Relaxed structures: amorphous SiO2/HfO2 with an oxide layer of 75% Nd and 25% Ac

Each slab has the added oxide between SiO2 below and HfO2 above. Learned potentials melted, quenched and relaxed it. DFT then relaxed only its middle, for up to 12 steps.

A slab (Ac2Hf24Nd6O108Si24), relaxed in r2SCAN:
164
Lattice="10.5 0 0 0 10.5 0 0 0 29" pbc="T T F"
O 4.816 9.271 5.125
O 5.303 1.534 5.251
O 2.946 6.941 5.348
O 7.318 10.379 5.336
O 1.127 8.597 5.439
O 5.71 4.229 5.552
Si 5.718 0.02 5.699
O 1.994 0.681 5.769
O 5.503 6.865 5.833
Si 4.252 7.87 5.841
O 0.053 6.23 5.915
Si 1.434 7.113 6.034
O 9.991 10.393 6.042
Si 5.011 2.874 6.133
O 3.381 3.003 6.099
O 7.854 5.862 6.051
O 0.699 2.908 6.209
Si 8.499 0.38 6.348
O 8.59 2.023 6.326
Si 6.28 5.552 6.34
Si 1.025 9.971 6.268
Si 2.096 2.129 6.525
Si 9.253 5.872 6.883
Si 9.8 2.844 7.056
O 5.594 0.103 7.322
O 3.852 8.416 7.308
O 9.397 4.352 7.422
O 5.571 2.79 7.678
O 1.685 7.072 7.654
O 1.512 9.627 7.798
O 8.112 10.235 7.791
O 6.005 5.307 7.941
O 2.183 1.842 8.129
O 9.069 6.907 8.147
Si 2.499 8.381 8.189
O 10.091 1.973 8.392
Si 6.66 10.375 8.504
Si 5.738 3.947 8.817
Si 1.039 2.018 9.255
O 6.365 8.94 9.272
O 7.002 0.879 9.698
O 7.007 3.702 9.707
O 4.411 4.242 9.716
O 2.716 8.784 9.733
Si 8.935 6.8 9.777
O 4.855 6.898 10.11
O 1.143 0.64 10.153
O 0.93 3.344 10.164
O 9.76 5.469 10.249
O 9.523 8.201 10.23
Nd 9.27 10.303 10.15
O 7.418 6.765 10.354
Si 6.165 7.828 10.479
Si 4.427 5.494 10.773
Si 2.142 9.884 10.816
Si 10.344 4.223 11.089
O 2.9 5.617 11.279
Ac 6.963 2.516 11.618
O 0.94 9.09 11.566
O 3.286 10.446 11.739
O 9.301 3.231 11.775
O 5.466 5.09 11.946
O 6.028 8.396 11.986
O 8.384 0.259 12.126
O 0.664 4.859 12.386
Si 2.087 5.615 12.661
Si 0.78 8.322 13.007
O 1.981 7.177 13.181
O 9.891 7.648 13.291
Si 5.963 4.906 13.522
O 7.596 5.035 13.551
Nd 4.384 9.663 13.648
Si 8.106 0.37 13.707
O 5.532 3.369 13.772
O 2.812 4.846 13.854
O 7.983 1.937 14.05
Ac 7.592 7.641 14.021
O 1.295 9.527 13.979
O 6.658 10.262 14.122
O 0.537 1.623 14.416
O 5.396 6.13 14.405
Nd 9.457 3.663 14.452
O 9.271 10.138 14.57
Si 0.348 0.073 14.836
O 4.104 1.016 14.831
Nd 2.619 2.736 14.878
Nd 6.081 2.04 15.578
Nd 3.485 6.206 15.677
O 4.212 8.479 15.705
O 0.839 4.104 15.89
O 8.02 3.493 16.228
O 4.109 3.849 16.223
O 7.353 8.21 16.27
O 0.789 10.222 16.307
Hf 4.192 9.213 17.547
O 2.36 8.056 17.697
O 6.01 10.282 17.742
O 2.804 0.107 17.833
O 9.276 0.134 17.829
O 5.899 2.554 17.796
O 2.671 5.434 17.799
Hf 7.881 9.145 17.84
Hf 0.808 4.238 17.864
O 9.5 5.378 17.857
O 9.731 8.118 17.856
O 6.085 5.128 17.975
Hf 7.903 3.967 18.131
Hf 0.8 9.37 18.078
Hf 4.301 3.893 18.248
O 2.313 2.883 18.305
O 9.947 2.896 18.453
O 4.578 7.688 18.858
O 7.647 7.721 19.266
Hf 6.023 1.184 19.358
Hf 2.751 1.261 19.439
Hf 9.348 1.268 19.421
Hf 2.54 6.747 19.354
Hf 9.599 6.718 19.364
O 7.693 2.465 19.511
Hf 6.089 6.45 19.46
O 0.809 0.28 19.718
O 4.379 2.47 19.724
O 0.859 7.882 19.728
O 0.872 5.331 19.752
O 4.262 5.301 19.889
O 7.869 5.268 19.902
O 4.335 10.432 19.886
O 7.724 10.447 19.883
O 2.562 1.175 21.519
O 6.058 1.171 21.521
O 9.562 1.17 21.526
O 2.564 6.424 21.527
O 6.06 6.421 21.53
O 9.559 6.42 21.53
O 2.557 3.898 21.722
O 6.058 3.897 21.721
O 9.563 3.893 21.721
O 2.558 9.149 21.725
O 6.061 9.143 21.72
O 9.559 9.145 21.716
Hf 0.81 5.009 22.014
Hf 4.308 5.011 22.015
Hf 7.812 5.01 22.012
Hf 0.808 10.261 22.006
Hf 4.311 10.258 22.008
Hf 7.809 10.259 22.007
Hf 2.559 2.421 23.107
Hf 6.058 2.423 23.105
Hf 9.56 2.424 23.108
Hf 2.559 7.674 23.111
Hf 6.061 7.672 23.112
Hf 9.56 7.676 23.109
O 0.817 1.128 23.48
O 4.311 1.128 23.479
O 7.803 1.131 23.477
O 0.808 3.568 23.54
O 4.305 3.568 23.535
O 7.811 3.57 23.532
O 0.816 6.381 23.483
O 4.31 6.378 23.489
O 7.811 6.38 23.485
O 0.805 8.821 23.534
O 4.311 8.818 23.533
O 7.811 8.822 23.533

A slab (Ac2Hf24Nd6O108Si24), relaxed in r2SCAN:
164
Lattice="10.5 0 0 0 10.5 0 0 0 29" pbc="T T F"
O 3.835 1.949 5.003
O 5.42 7.312 5.002
O 4.566 9.791 5.085
O 7.179 9.641 5.163
O 4.214 4.76 5.25
O 2.009 0.063 5.437
O 2.869 7.014 5.541
O 0.617 8.298 5.494
O 9.753 10.49 5.495
Si 3.579 0.453 5.646
O 0.619 5.64 5.629
Si 5.799 8.831 5.568
Si 4.319 6.324 5.745
Si 3.627 3.347 5.849
O 7.817 1.751 5.852
Si 8.202 0.136 5.975
O 2.006 3.444 6.027
Si 0.658 9.84 5.991
O 9.778 3.491 6.137
Si 1.352 7.005 6.089
Si 0.667 4.243 6.459
Si 8.435 2.931 6.837
O 3.978 0.544 7.224
O 4.425 3.103 7.245
O 5.976 8.555 7.161
O 4.625 6.351 7.348
O 7.401 4.099 7.36
O 0.725 9.852 7.6
O 8.092 10.269 7.57
O 1.272 7.04 7.723
Si 4.677 1.736 8.083
O 0.771 4.534 8.058
O 8.822 2.155 8.204
Si 5.634 7.336 8.174
O 6.238 1.427 8.407
Si 7.788 0.97 8.618
O 6.863 6.361 8.624
Si 6.715 4.76 8.731
Si 1.112 5.886 8.856
O 2.96 9.466 9.046
Si 1.419 10.006 9.073
O 5.219 4.401 9.391
O 1.457 1.107 9.465
O 4.01 1.7 9.516
O 5.005 7.896 9.529
O 2.59 5.739 9.582
O 10.169 6.132 9.591
O 7.832 4.618 9.951
O 8.186 0.549 10.107
Si 3.94 8.893 10.203
Si 2.623 1.844 10.32
Si 3.696 4.703 10.276
O 0.766 9.151 10.3
O 2.61 3.452 10.5
Si 8.833 5.887 10.467
O 8.065 7.262 10.865
O 4.737 10.052 11.002
O 2.993 8.058 11.235
Si 8.645 0.512 11.684
O 4.318 5.004 11.71
Si 1.404 8.438 11.652
O 2.784 1.118 11.783
O 9.2 5.212 11.9
O 0.613 7.05 11.883
Nd 6.741 3.646 12.1
Si 4.354 0.627 12.203
O 10.152 0.6 12.152
O 5.089 2.072 12.241
O 7.948 9.603 12.262
O 7.816 1.69 12.448
Si 7.716 7.964 12.353
Si 10.051 6.279 12.868
O 6.246 7.667 12.878
O 1.647 9.147 13.052
O 8.939 7.392 13.323
O 4.507 10.39 13.604
Nd 3.595 3.67 13.663
O 0.257 5.365 13.892
Ac 3.971 7.783 13.856
Nd 0.902 0.611 14.116
O 5.952 4.154 14.13
Ac 7.072 0.421 14.533
O 3.105 5.605 14.621
O 1.782 2.726 14.671
O 9.589 0.335 15.428
O 7.447 8.832 15.642
O 7.658 2.385 15.694
Nd 1.167 4.793 15.826
Hf 6.197 3.702 16.028
O 1.682 9.036 16.017
O 4.577 8.712 16.105
O 4.734 2.36 16.192
O 9.862 6.252 16.403
Nd 9.854 8.662 16.506
O 5.125 5.14 16.897
Hf 6.315 8.78 17.17
Nd 9.122 1.739 17.448
Hf 3.04 8.993 17.425
O 7.214 0.136 17.63
O 10.391 3.86 17.618
O 2.287 0.508 17.68
O 7.58 4.07 17.744
O 2.282 6.963 17.744
O 7.399 7.121 17.817
Hf 3.696 1.928 17.894
O 2.701 3.809 17.851
Hf 9.127 5.637 18.079
Hf 3.832 5.647 18.24
O 10.181 10.264 18.233
O 4.679 10.36 18.295
O 4.761 7.583 18.467
O 9.955 7.565 18.65
O 5.271 2.322 19.065
Hf 1.134 3.691 19.336
Hf 1.12 0.38 19.382
Hf 6.306 0.428 19.392
O 0.01 2.056 19.497
Hf 6.623 3.759 19.481
Hf 6.375 7.014 19.54
Hf 1.137 7.091 19.476
O 10.498 5.35 19.629
O 5.224 5.259 19.658
O 2.135 8.975 19.665
O 2.571 1.998 19.845
O 6.923 8.998 19.769
O 7.67 1.973 19.87
O 2.511 5.478 19.941
O 7.789 5.502 19.95
O 1.284 0.235 21.564
O 6.534 0.229 21.562
O 1.287 3.726 21.57
O 6.532 3.742 21.569
O 1.291 7.229 21.571
O 6.536 7.231 21.569
O 3.811 0.234 21.757
O 9.058 0.231 21.768
O 3.811 3.736 21.768
O 9.061 3.735 21.763
O 3.814 7.233 21.765
O 9.066 7.229 21.758
Hf 2.698 8.984 22.048
Hf 7.947 8.979 22.05
Hf 2.696 1.983 22.05
Hf 7.948 1.984 22.05
Hf 2.698 5.484 22.056
Hf 7.945 5.484 22.053
Hf 0.034 0.23 23.149
Hf 5.282 0.233 23.145
Hf 0.032 3.731 23.152
Hf 5.282 3.735 23.154
Hf 0.031 7.229 23.151
Hf 5.283 7.234 23.154
O 1.325 1.978 23.524
O 6.574 1.985 23.517
O 1.325 5.479 23.526
O 6.576 5.486 23.528
O 1.325 8.986 23.518
O 6.576 8.984 23.521
O 4.135 1.982 23.576
O 9.385 1.984 23.578
O 4.134 5.487 23.585
O 9.384 5.484 23.58
O 4.135 8.987 23.575
O 9.385 8.976 23.578

A slab (Ac2Hf24Nd6O108Si24), relaxed in r2SCAN:
164
Lattice="10.5 0 0 0 10.5 0 0 0 29" pbc="T T F"
O 3.696 0.195 5.055
O 1.957 2.213 5.092
O 0.95 10.071 5.141
O 6.264 9.827 5.255
O 7.103 7.134 5.428
O 8.821 9.131 5.438
Si 2.177 0.62 5.515
O 6.562 4.452 5.523
O 9.173 5.46 5.519
O 1.336 4.87 5.609
O 0.394 7.495 5.77
Si 5.102 0.3 5.911
O 3.919 3.954 5.867
Si 7.304 8.705 5.883
Si 10.387 9.056 5.926
O 5.554 1.892 6.031
Si 2.313 3.588 5.959
Si 7.601 5.665 5.965
Si 0.138 5.901 6.119
Si 5.445 3.518 6.325
O 2.238 0.575 7.123
O 4.855 10.169 7.395
O 2.057 3.175 7.506
O 6.982 8.707 7.496
O 10.259 9.547 7.468
O 7.612 5.646 7.587
O 0.058 5.784 7.734
O 5.776 3.847 7.915
Si 1.889 1.726 8.191
O 4.657 7.613 8.3
Si 5.565 8.991 8.261
O 0.335 1.472 8.587
Si 6.919 4.729 8.719
O 2.481 6.065 8.798
Si 10.296 10.442 8.797
Si 0.91 5.713 9.087
O 8.181 3.808 9.154
O 2.881 1.723 9.426
O 8.898 0.332 9.54
Si 3.525 7.21 9.456
O 5.984 9.511 9.738
O 0.335 4.363 9.892
O 0.567 9.53 9.897
O 6.178 5.338 9.999
O 3.015 8.587 10.004
O 0.54 6.817 10.201
Si 9.259 4.01 10.34
O 5.029 1.25 10.689
Si 3.676 2.143 10.778
O 4.119 3.716 10.777
O 3.986 6.34 10.836
Si 0.214 8.286 10.873
Si 8.87 0.978 11.049
Si 4.966 5.063 11.04
O 9.17 2.61 11.136
O 9.106 8.061 11.132
Si 5.952 10.46 11.056
O 8.717 5.315 11.156
O 7.343 0.66 11.53
Nd 2.934 9.855 11.909
O 2.807 1.653 12.005
Si 8.672 6.732 11.984
O 9.916 0.352 12.075
O 1.199 8.237 12.135
O 5.303 9.66 12.299
O 5.571 4.967 12.56
O 7.206 7.049 12.636
Nd 1.38 5.835 12.66
O 9.756 6.52 13.132
Si 6.314 6.058 13.614
O 0.174 4.199 13.922
O 2.719 4.405 14.045
O 2.376 9.63 14.14
Nd 9.982 0.637 14.263
Ac 6.242 2.77 14.43
O 5.206 6.885 14.422
O 7.326 5.183 14.52
O 10.265 8.909 14.537
O 4.939 0.92 14.645
Nd 6.297 9.51 14.625
O 7.808 0.924 14.668
Si 1.437 3.605 14.736
O 1.653 7.02 14.74
Si 1.309 8.626 14.856
O 1.415 1.996 14.961
Ac 9.45 6.301 15.507
Nd 3.536 5.797 15.811
Nd 3.171 0.519 15.926
O 8.037 8.312 16.065
O 4.869 3.868 16.156
O 1.401 4.316 16.227
O 1.465 9.166 16.396
O 4.912 9.345 16.407
O 3.017 2.262 17.908
O 9.772 4.886 17.851
O 10.157 7.471 17.903
O 6.612 2.314 18.01
O 3.183 4.849 17.996
O 6.753 4.802 18.028
O 3.162 7.5 18
Hf 8.273 8.613 17.97
O 10.135 2.388 18.054
Hf 1.366 3.66 18.145
O 6.444 7.497 18.098
O 3.027 10.071 18.131
Hf 4.936 3.667 18.154
Hf 4.842 8.859 18.314
Hf 1.263 8.892 18.391
O 9.834 9.983 18.412
Hf 8.331 3.606 18.515
O 6.974 10.03 18.495
Hf 10.049 6.19 19.518
Hf 3.077 1.001 19.564
Hf 6.437 1.067 19.584
Hf 10.238 1.071 19.576
O 1.28 5.065 19.595
Hf 3.129 6.205 19.556
Hf 6.579 6.182 19.584
O 4.881 5.052 19.736
O 4.811 10.354 19.767
O 8.369 7.55 19.919
O 1.35 10.35 19.863
O 8.346 2.062 20.003
O 1.373 2.376 19.99
O 4.794 2.37 19.957
O 8.374 4.926 20.003
O 1.317 7.563 19.999
O 4.799 7.557 20.07
O 3.079 1.164 21.691
O 6.584 1.165 21.691
O 10.083 1.164 21.692
O 3.087 6.415 21.691
O 6.589 6.414 21.688
O 10.084 6.413 21.69
O 3.088 3.692 21.891
O 6.59 3.693 21.888
O 10.087 3.692 21.889
O 3.087 8.943 21.885
O 6.585 8.942 21.883
O 10.087 8.942 21.885
Hf 1.336 2.58 22.177
Hf 4.839 2.582 22.175
Hf 8.337 2.58 22.177
Hf 1.337 7.831 22.172
Hf 4.836 7.831 22.171
Hf 8.336 7.83 22.17
Hf 3.088 5.166 23.277
Hf 6.59 5.169 23.275
Hf 10.087 5.166 23.277
Hf 3.085 10.418 23.276
Hf 6.585 10.415 23.274
Hf 10.085 10.416 23.275
O 1.334 1.212 23.649
O 4.833 1.213 23.647
O 1.338 6.461 23.646
O 4.839 6.463 23.645
O 8.337 6.465 23.648
O 8.335 1.213 23.652
O 1.336 4.02 23.705
O 4.84 4.022 23.702
O 8.338 4.023 23.702
O 1.336 9.271 23.697
O 4.837 9.271 23.698
O 8.334 9.272 23.695

A slab (Ac2Hf24Nd6O108Si24), relaxed in r2SCAN:
164
Lattice="10.5 0 0 0 10.5 0 0 0 30" pbc="T T F"
O 8.274 3.358 5.392
O 6.327 1.685 5.473
O 5.627 4.313 5.707
O 10.084 5.055 5.801
O 4.597 10.316 5.833
O 1.891 0.118 5.932
Si 6.782 3.162 5.963
O 0.167 2.249 6.106
Si 9.652 3.538 6.248
O 9.786 10.264 6.233
O 1.067 7.062 6.254
O 9.02 7.674 6.273
O 7.184 9.766 6.335
Si 5.993 0.391 6.401
O 3.303 5.57 6.548
O 3.271 8.268 6.473
Si 0.534 0.724 6.635
Si 10.114 6.482 6.611
Si 3.222 9.884 6.553
Si 8.67 9.215 6.764
Si 4.653 4.762 6.973
Si 2.508 6.942 6.965
O 6.888 3.154 7.592
O 4.352 3.371 7.809
O 9.363 3.619 7.831
O 5.704 0.952 7.925
O 5.41 5.811 7.939
O 3.261 10.345 8.105
O 9.987 6.098 8.203
O 0.81 0.624 8.265
Si 5.638 2.513 8.398
O 8.748 9.251 8.385
O 2.224 7.022 8.558
Si 9.175 4.836 8.87
O 6.569 7.898 8.883
O 7.698 5.417 9.134
Si 6.348 6.304 9.138
Si 2.168 0.381 9.155
Si 7.624 9.03 9.603
O 2.329 1.707 10.032
O 5.602 2.593 10
Si 2.132 7.673 10.038
O 1.963 9.339 10.017
O 9.941 4.465 10.214
O 6.601 10.094 10.247
O 5.933 6.276 10.678
O 1.059 6.658 10.834
O 3.511 7.244 10.803
O 8.694 8.821 10.88
O 4.253 4.554 11.164
Si 0.419 5.203 11.262
Si 5.013 3.142 11.409
Si 4.523 6.149 11.409
Si 2.148 2.466 11.474
O 1.546 3.989 11.502
O 3.704 2.309 12.011
Nd 5.845 0.066 12.296
O 1.333 1.48 12.441
Si 8.638 9.442 12.409
O 9.948 5.551 12.509
O 8.283 0.622 12.573
O 6.052 2.702 12.553
O 4.671 6.359 12.968
O 7.216 8.942 13.056
O 9.824 9.024 13.403
O 7.256 6.032 13.457
Si 8.807 5.523 13.69
O 3.47 8.648 13.75
Si 1.373 1.533 14.076
Hf 8.472 1.898 14.183
Si 5.77 6.236 14.156
O 8.787 4.042 14.319
O 10.409 1.948 14.576
O 2.333 2.769 14.578
Ac 1.284 7.921 14.586
Nd 4.784 2.875 14.688
O 5.266 10.365 14.7
O 1.702 0.154 14.834
O 9.365 6.595 14.772
O 5.705 7.692 14.946
Si 4.503 8.94 14.929
O 5.314 4.996 15.038
O 6.882 2.376 15.271
Nd 8.015 8.561 15.348
O 8.629 0.419 15.578
O 1.314 5.548 15.747
Hf 1.948 3.857 16.382
O 3.712 8.706 16.364
Nd 9.441 5.223 16.645
Nd 0.25 0.364 16.651
O 3.749 2.886 16.838
O 0.197 8.562 16.769
O 0.225 3.11 16.995
O 7.893 6.854 17.163
O 7.046 9.445 17.273
Ac 6.908 1.323 17.393
O 4.868 0.019 18.413
O 9.282 1.119 18.395
O 2.228 4.416 18.397
Hf 3.767 8.765 18.371
O 0 6.12 18.485
O 1.858 9.706 18.494
Hf 7.278 8.032 18.597
O 1.769 1.799 18.729
O 5.287 7.51 18.746
Hf 3.617 2.937 18.913
O 5.516 3.486 18.853
O 8.851 4.053 18.856
Hf 0.505 8.118 18.871
O 9.113 8.87 19.022
Hf 10.407 2.716 19.051
O 2.512 7.199 19.13
Nd 5.468 5.501 19.829
O 7.182 1.242 20.006
Hf 1.843 5.551 20.089
Hf 9.298 5.584 20.133
O 7.528 6.417 20.054
Hf 8.898 0.048 20.174
Hf 1.916 0.359 20.226
Hf 5.423 0.309 20.305
O 3.756 1.54 20.431
O 0.044 1.371 20.582
O 0.325 4.104 20.595
O 3.535 4.353 20.573
O 7.077 9.289 20.595
O 0.408 9.388 20.617
O 3.722 9.403 20.559
O 0.309 6.814 20.709
O 1.973 5.22 22.29
O 5.475 5.224 22.292
O 8.966 5.224 22.292
O 1.973 10.468 22.285
O 5.474 10.472 22.287
O 8.965 10.473 22.287
O 1.976 2.693 22.481
O 5.478 2.695 22.487
O 8.976 2.697 22.485
O 1.976 7.942 22.483
O 5.476 7.945 22.487
O 8.975 7.945 22.485
Hf 0.227 3.808 22.773
Hf 3.726 3.809 22.772
Hf 7.226 3.813 22.776
Hf 0.226 9.057 22.769
Hf 3.728 9.058 22.77
Hf 7.225 9.062 22.773
Hf 1.976 1.221 23.868
Hf 5.477 1.222 23.872
Hf 8.975 1.223 23.871
Hf 1.976 6.472 23.873
Hf 5.477 6.473 23.877
Hf 8.974 6.474 23.876
O 0.225 5.178 24.244
O 3.726 5.178 24.246
O 0.224 10.427 24.238
O 3.725 10.427 24.241
O 7.224 10.429 24.248
O 0.228 2.369 24.298
O 3.725 2.368 24.299
O 7.227 2.37 24.299
O 7.224 5.18 24.254
O 0.227 7.62 24.299
O 3.725 7.62 24.3
O 7.227 7.621 24.301

A slab (Ac2Hf24Nd6O108Si24), relaxed in r2SCAN:
164
Lattice="10.5 0 0 0 10.5 0 0 0 30" pbc="T T F"
O 10.432 10.447 5.267
O 2.629 0.649 5.368
O 0.204 5.222 5.365
O 7.85 9.579 5.39
O 0.784 2.546 5.545
O 2.8 4.302 5.485
O 5.471 4.987 5.597
O 8.093 5.905 5.556
O 6.049 7.687 5.75
O 9.876 7.841 5.719
Si 1.084 0.961 5.849
O 5.212 10.276 5.764
Si 1.238 4.073 5.946
Si 9.383 9.387 5.96
O 4.524 2.376 6.08
Si 6.55 6.152 6.063
Si 9.622 6.257 6.066
Si 6.425 9.243 6.148
Si 4.026 0.804 6.237
Si 4.257 4.004 6.18
O 1.032 0.646 7.436
O 1.184 4.244 7.558
O 9.28 9.691 7.565
O 4.113 4.438 7.737
O 6.723 6.075 7.658
O 9.85 6.064 7.684
O 3.598 0.367 7.77
O 6.734 9.429 7.75
Si 8.024 10.09 8.514
Si 2.177 0.593 8.559
O 7.815 1.216 8.604
Si 0.467 5.274 8.578
O 1.417 6.619 8.816
O 5.628 2.714 8.884
Si 4.027 3.336 9.003
O 2.769 2.144 9.151
Si 6.9 6.208 9.241
O 1.906 9.58 9.345
O 7.618 4.767 9.549
Si 6.682 1.787 9.672
O 0.109 4.369 9.826
O 8.034 7.268 9.751
Si 1.65 7.938 9.772
O 5.434 6.416 9.933
O 8.55 9.691 10.012
O 3.676 4.434 10.179
O 5.976 0.54 10.426
O 2.965 7.302 10.567
O 0.166 7.966 10.587
Si 4.046 5.992 10.718
Si 8.968 8.256 10.667
O 7.41 2.662 10.903
Si 7.813 4.257 11.043
Si 0.301 3.84 11.361
O 0.591 2.334 11.799
O 9.224 4.085 11.84
O 7.194 5.485 11.908
Si 5.476 0.712 12.003
O 4.827 2.157 12.147
O 1.229 4.881 12.137
O 8.759 8.136 12.245
O 4.17 5.745 12.294
O 4.281 10.099 12.332
O 6.834 0.444 12.906
Nd 8.927 1.698 12.949
Nd 0.032 6.666 13.062
Ac 3.041 3.209 13.239
Si 7.349 5.665 13.532
Si 3.615 10.025 13.837
O 6.56 4.3 13.933
O 2.364 8.918 13.996
O 8.852 5.57 14.125
O 6.707 7.003 14.18
O 9.432 0.222 14.43
O 3.215 0.954 14.449
Ac 4.211 6.919 14.352
Nd 7.553 9.344 14.465
O 1.607 6.23 14.676
O 4.788 9.368 14.757
O 8.376 2.674 15.015
O 1.179 3.305 15.194
Si 6.976 3.405 15.246
O 9.878 7.853 15.182
O 3.758 4.592 15.372
O 5.595 2.643 15.559
Hf 1.175 8.492 15.658
Hf 1.853 4.856 16.142
Nd 10.419 1.555 16.358
O 7.025 4.603 16.439
Nd 8.784 6.228 16.52
O 6.72 10.091 16.48
Nd 4.481 0.733 16.571
O 0.884 10.061 16.6
O 4.725 6.658 16.879
O 2.104 7.148 16.94
Hf 5.003 4.348 17.013
O 2.606 1.892 17.414
O 0.18 4.937 17.352
Si 3.548 7.45 17.66
O 3.588 9.081 17.669
O 8.562 8.214 17.898
O 8.371 1.21 17.964
O 5.406 2.644 17.989
O 3.151 4.755 18.001
Hf 7.394 9.856 18.293
O 0.297 1.714 18.747
O 8.821 5.894 18.859
O 5.672 5.077 19.033
O 5.775 9.08 19.102
O 4.157 0.71 19.316
Hf 2.273 1.785 19.3
O 3.497 7.172 19.314
Hf 0.048 4.896 19.35
Hf 9.153 1.451 19.727
O 8.992 3.592 19.831
Hf 9.302 7.871 19.78
Hf 3.903 9.284 19.752
O 9.096 9.853 19.814
Hf 5.514 2.149 19.877
Hf 3.844 5.14 19.886
O 0.581 6.818 19.962
O 1.384 3.626 20.13
Hf 7.436 4.944 20.076
O 6.939 0.685 20.217
O 3.766 3.2 20.23
O 1.902 10.446 20.222
O 7.627 7.013 20.628
O 6.662 3.359 20.973
O 5.009 5.68 21.643
O 4.958 8.963 21.571
O 10.328 1.61 21.774
O 10.407 5.213 21.796
O 10.351 8.584 21.81
O 5.205 1.806 21.94
O 2.47 5.31 21.942
O 2.393 8.772 21.883
O 2.41 1.654 22.029
Hf 1.57 3.518 22.17
O 7.665 5.011 22.232
Hf 1.363 6.972 22.189
Hf 6.397 10.467 22.176
Hf 1.281 10.468 22.253
Hf 6.606 6.837 22.359
O 7.641 8.862 22.403
O 7.716 1.378 22.828
Hf 6.517 3.315 23.318
Hf 3.88 8.745 23.297
Hf 9.244 5.196 23.416
Hf 9.477 1.859 23.549
Hf 3.999 5.446 23.451
Hf 9.302 8.537 23.454
Hf 3.932 1.559 23.55
O 3.156 3.523 23.62
O 0.24 3.522 23.696
O 5.229 7.275 23.734
O 5.175 10.282 23.746
O 0.05 6.948 23.758
O 2.737 7.063 23.787
O 8.11 6.888 23.877
O 2.626 10.405 23.859
O 10.148 10.433 23.902
O 5.688 4.801 24.238
O 8.328 3.468 24.258
O 5.458 2.249 24.558

A slab (Ac2Hf24Nd6O108Si24), relaxed in r2SCAN:
164
Lattice="10.5 0 0 0 10.5 0 0 0 30" pbc="T T F"
O 8.019 7.15 5.443
O 6.321 9.27 5.549
O 5.318 6.712 5.695
O 4.869 4.063 5.836
O 8.17 0.663 5.899
Si 6.573 7.713 6.021
O 5.598 1.404 6.071
O 0.346 6.641 6.09
O 3.066 2.214 6.248
Si 6.651 0.181 6.335
O 2.818 5.676 6.342
Si 4.449 5.534 6.436
O 0.367 1.914 6.487
Si 9.285 6.987 6.482
Si 4.62 2.615 6.568
O 8.524 3.012 6.668
Si 9.27 1.555 6.764
O 1.88 10.378 6.814
Si 1.857 1.486 7.046
Si 1.638 6.504 7.092
O 9.398 8.479 7.134
O 8.886 5.684 7.364
O 2.342 7.92 7.412
O 6.735 7.722 7.641
Si 8.494 4.187 7.78
O 6.513 10.289 7.934
O 4.791 5.529 8.031
Si 1.972 9.331 8.047
O 9.37 0.597 8.087
O 4.869 2.918 8.17
Si 9.541 9.507 8.39
O 7.057 4.287 8.481
O 2.27 1.735 8.633
O 1.124 5.967 8.559
O 9.59 3.572 8.808
Si 5.484 4.293 8.825
Si 6.81 8.898 8.751
O 0.569 9.319 8.883
O 3.149 9.835 9.039
O 8.363 8.965 9.365
Si 2.873 0.756 9.793
O 5.975 8.704 10.113
Si 1.292 6.024 10.181
Si 9.863 3.701 10.431
O 5.15 4.348 10.398
O 4.189 1.322 10.545
O 0.6 2.666 10.642
O 2.679 5.248 10.59
O 10.492 5.189 10.759
O 1.249 7.47 10.79
O 1.789 0.428 10.949
O 9.643 0.368 11.096
Si 4.149 5.34 11.211
O 4.826 6.778 11.188
Si 0.461 1.241 11.358
O 8.688 3.309 11.427
Si 5.915 7.899 11.544
Ac 9.716 8.415 11.644
Si 4.818 1.037 12.015
O 6.275 0.426 12.059
O 7.349 7.515 12.152
O 3.694 0.136 12.846
O 4.072 4.927 12.79
O 4.939 2.401 12.93
O 5.273 8.566 12.941
O 0.393 1.493 12.978
Ac 8.2 1.502 12.971
O 8.799 9.656 13.536
Si 4.049 3.551 13.647
O 0.477 7.594 13.565
Si 4.081 9.345 13.738
O 2.491 3.188 13.813
O 2.929 8.241 14.017
Nd 7.235 8.487 14.441
Si 1.367 8.45 14.548
Nd 1.226 5.43 14.571
Hf 1.278 1.65 14.733
O 1.365 10.021 14.929
O 4.839 3.765 15.052
O 9.29 6.087 15.211
O 4.612 9.864 15.192
O 0.471 3.478 15.338
O 8.073 3.678 15.313
O 7.194 0.399 15.551
O 6.519 5.988 15.653
Si 7.977 5.267 15.752
O 10.028 1.305 15.934
O 1.334 7.601 15.952
Nd 5.166 1.499 16.095
O 2.83 1.622 16.098
O 2.66 4.898 16.294
O 8.604 8.623 16.371
Hf 4.632 5.304 16.532
Hf 8.674 0.052 16.748
Hf 9.518 3.21 16.728
Nd 2.873 9.322 16.908
O 4.058 7.247 17.2
O 8.459 5.079 17.373
Nd 9.966 7.266 17.443
Hf 2.374 3.067 17.557
O 8.185 2.037 17.702
O 4.394 3.374 17.699
O 4.515 0.333 17.942
O 0.526 4.119 17.924
O 0.352 9.328 18.177
O 1.276 1.472 18.375
O 5.345 5.472 18.369
O 7.889 10.317 18.613
Hf 4.383 7.152 19.247
O 8.346 7.54 19.193
O 3.105 8.859 19.228
Hf 0.932 0.019 19.64
O 2.614 3.534 19.595
Nd 7.847 5.232 19.605
Hf 7.901 1.783 19.657
O 6.41 3.215 19.821
Hf 4.608 4.205 19.845
O 5.704 8.606 19.791
Hf 4.442 10.308 19.821
O 9.334 3.206 19.963
Hf 0.581 4.128 19.996
Hf 7.604 9.061 20.054
O 3.152 5.963 20.228
O 10.072 5.803 20.271
O 6.327 0.579 20.446
O 9.629 0.581 20.397
O 2.761 0.68 20.457
O 5.885 5.962 20.519
O 0.976 4.604 22.039
O 4.471 4.606 22.042
O 7.981 4.608 22.042
O 0.971 9.855 22.034
O 4.481 9.856 22.035
O 7.976 9.857 22.035
O 0.98 1.883 22.223
O 4.474 1.884 22.228
O 7.977 1.883 22.228
O 0.977 7.129 22.232
O 4.476 7.132 22.23
O 7.974 7.132 22.23
Hf 2.726 0.766 22.513
Hf 6.226 0.766 22.516
Hf 9.728 0.764 22.515
Hf 2.726 6.013 22.525
Hf 6.225 6.016 22.522
Hf 9.725 6.013 22.524
Hf 0.978 3.348 23.62
Hf 4.475 3.349 23.623
Hf 7.979 3.349 23.621
Hf 0.976 8.599 23.619
Hf 4.477 8.6 23.619
Hf 7.976 8.603 23.619
O 2.726 2.196 24.048
O 6.226 2.202 24.044
O 9.729 2.199 24.041
O 2.722 4.639 23.998
O 6.226 4.642 23.993
O 9.73 4.641 23.999
O 6.224 7.452 24.048
O 9.724 7.452 24.047
O 2.724 9.89 23.981
O 6.228 9.895 23.991
O 9.725 9.893 23.99
O 2.728 7.449 24.05
